Relaxed surfaces of CaCuIn2 (Cmcm)

Miller indices refer to the conventional cell with roughly a = 4.4 Å, b = 10.6 Å, c = 7.4 Å. A slab's termination, or an adsorbate's site, needn't be the most stable one. Unless it was free, the lattice is the bulk crystal's, which may come from another functional.

A (010) slab (6 Ca, 6 Cu and 12 In atoms), relaxed in PBEsol:
24
Lattice="4.3884 0 0 0 7.3832 0 0 0 29.52" pbc="T T F"
Ca 0 5.537 7.631
In 2.194 0.396 8.323
In 2.194 3.295 8.323
Cu 0 1.846 9.095
Cu 2.194 5.537 9.838
In 0 4.056 10.596
In 0 7.019 10.596
Ca 2.194 1.846 11.427
Ca 2.194 5.537 12.798
In 0 0.373 13.621
In 0 3.319 13.621
Cu 2.194 1.846 14.409
Cu 0 5.537 15.111
In 2.194 4.064 15.899
In 2.194 7.011 15.899
Ca 0 1.846 16.722
Ca 0 5.537 18.093
In 2.194 0.364 18.924
In 2.194 3.328 18.924
Cu 0 1.846 19.682
Cu 2.194 5.537 20.425
In 0 4.088 21.197
In 0 6.987 21.197
Ca 2.194 1.846 21.889

A (170) slab (16 Ca, 16 Cu and 32 In atoms), relaxed in PBEsol:
64
Lattice="7.3832 0 0 0 16.2517 0 0 0 26.5729" pbc="T T F"
In 4.028 13.632 7.698
In 7.046 13.632 7.698
Ca 1.846 15.971 7.685
Cu 5.537 11.447 7.989
In 0.438 10.784 8.944
In 3.253 10.784 8.944
In 4.084 1.562 9.048
In 6.991 1.562 9.048
Ca 1.846 3.846 9.056
Ca 5.537 8.525 9.059
Cu 1.846 13.152 9.083
Cu 5.537 15.515 9.071
Ca 1.846 8.05 10.334
Cu 5.537 3.404 10.439
In 4.082 5.716 10.391
In 6.993 5.716 10.391
Cu 1.846 1.075 10.458
In 0.358 15 10.484
In 3.333 15 10.484
Ca 5.537 12.631 10.575
Cu 1.846 5.236 11.82
Cu 5.537 7.547 11.848
In 4.062 9.86 11.85
In 7.013 9.86 11.85
Ca 1.846 12.209 11.812
In 0.361 2.918 11.865
In 3.33 2.918 11.865
Ca 5.537 0.559 11.978
Ca 1.846 0.103 13.211
In 0.37 7.064 13.248
In 3.321 7.064 13.248
Cu 1.846 9.388 13.249
Cu 5.537 11.688 13.324
In 4.062 14.012 13.325
In 7.013 14.012 13.325
Ca 5.537 4.721 13.362
Ca 1.846 4.265 14.595
In 4.053 1.906 14.708
In 7.022 1.906 14.708
In 0.37 11.216 14.723
In 3.321 11.216 14.723
Cu 1.846 13.529 14.725
Ca 5.537 8.867 14.76
Cu 5.537 15.84 14.753
Ca 1.846 8.445 15.998
Cu 1.846 1.421 16.134
Cu 5.537 3.749 16.115
In 4.05 6.076 16.089
In 7.025 6.076 16.089
Ca 5.537 13.026 16.239
In 0.391 15.36 16.182
In 3.301 15.36 16.182
Ca 5.537 0.978 17.517
In 0.393 3.262 17.524
In 3.299 3.262 17.524
Cu 1.846 5.561 17.502
Cu 5.537 7.924 17.49
Ca 1.846 12.551 17.514
In 4.13 10.292 17.629
In 6.945 10.292 17.629
Cu 1.846 9.629 18.583
Ca 5.537 5.105 18.888
In 0.337 7.444 18.875
In 3.355 7.444 18.875

A (130) slab (8 Ca, 8 Cu and 16 In atoms), relaxed in PBEsol:
32
Lattice="7.3832 0 0 0 8.4578 0 0 0 25.2362" pbc="T T F"
Cu 5.537 7.01 7.923
Ca 5.537 3.82 7.993
In 4.021 0.73 8.324
In 7.054 0.73 8.324
In 0.432 6.052 8.6
In 3.259 6.052 8.6
Ca 1.846 3 9.005
Cu 1.846 8.236 9.499
Cu 5.537 2 10.34
Ca 5.537 7.254 10.744
In 4.06 4.177 11.047
In 7.015 4.177 11.047
In 0.374 1.046 11.435
In 3.317 1.046 11.435
Ca 1.846 6.393 11.77
Cu 1.846 3.236 12.204
Cu 5.537 5.383 13.032
Ca 5.537 2.227 13.467
In 4.066 7.573 13.802
In 7.009 7.573 13.802
In 0.368 4.443 14.19
In 3.323 4.443 14.19
Ca 1.846 1.365 14.492
Cu 1.846 6.62 14.896
Cu 5.537 0.383 15.737
Ca 5.537 5.62 16.231
In 4.124 2.567 16.636
In 6.951 2.567 16.636
In 0.329 7.889 16.912
In 3.362 7.889 16.912
Ca 1.846 4.799 17.243
Cu 1.846 1.61 17.313

A (041) slab (10 Ca, 10 Cu and 20 In atoms), relaxed in PBEsol:
40
Lattice="4.3884 0 0 2.1942 15.6923 0 0 0 26.8931" pbc="T T F"
In 2.194 14.471 7.639
In 2.194 2.818 8.231
Cu 4.388 1.333 8.294
Ca 4.388 5.089 8.404
Ca 4.388 9.267 8.603
In 2.194 11.623 8.622
Cu 4.388 13.187 8.865
In 2.194 0.109 9.355
In 2.194 7.254 9.861
Cu 2.194 9.864 10.683
In 2.194 4.519 10.942
Ca 4.388 2.152 10.987
In 4.388 11.531 10.977
Ca 2.194 13.955 11.007
Cu 4.388 6.151 11.175
In 4.388 8.711 11.883
In 2.194 0.307 12.535
Cu 2.194 2.906 13.1
In 4.388 4.536 13.333
Ca 2.194 6.898 13.371
Ca 2.194 10.833 13.522
In 4.388 13.195 13.56
Cu 2.194 14.825 13.793
In 4.388 1.732 14.359
In 4.388 9.021 15.01
Cu 4.388 11.58 15.718
Ca 2.194 3.776 15.886
In 4.388 6.2 15.916
Ca 4.388 15.579 15.906
In 2.194 13.212 15.951
Cu 2.194 7.867 16.21
In 2.194 10.477 17.032
In 4.388 1.929 17.538
Cu 4.388 4.544 18.028
In 2.194 6.108 18.271
Ca 4.388 8.464 18.29
Ca 4.388 12.642 18.489
Cu 2.194 0.706 18.599
In 2.194 14.913 18.662
In 2.194 3.26 19.254
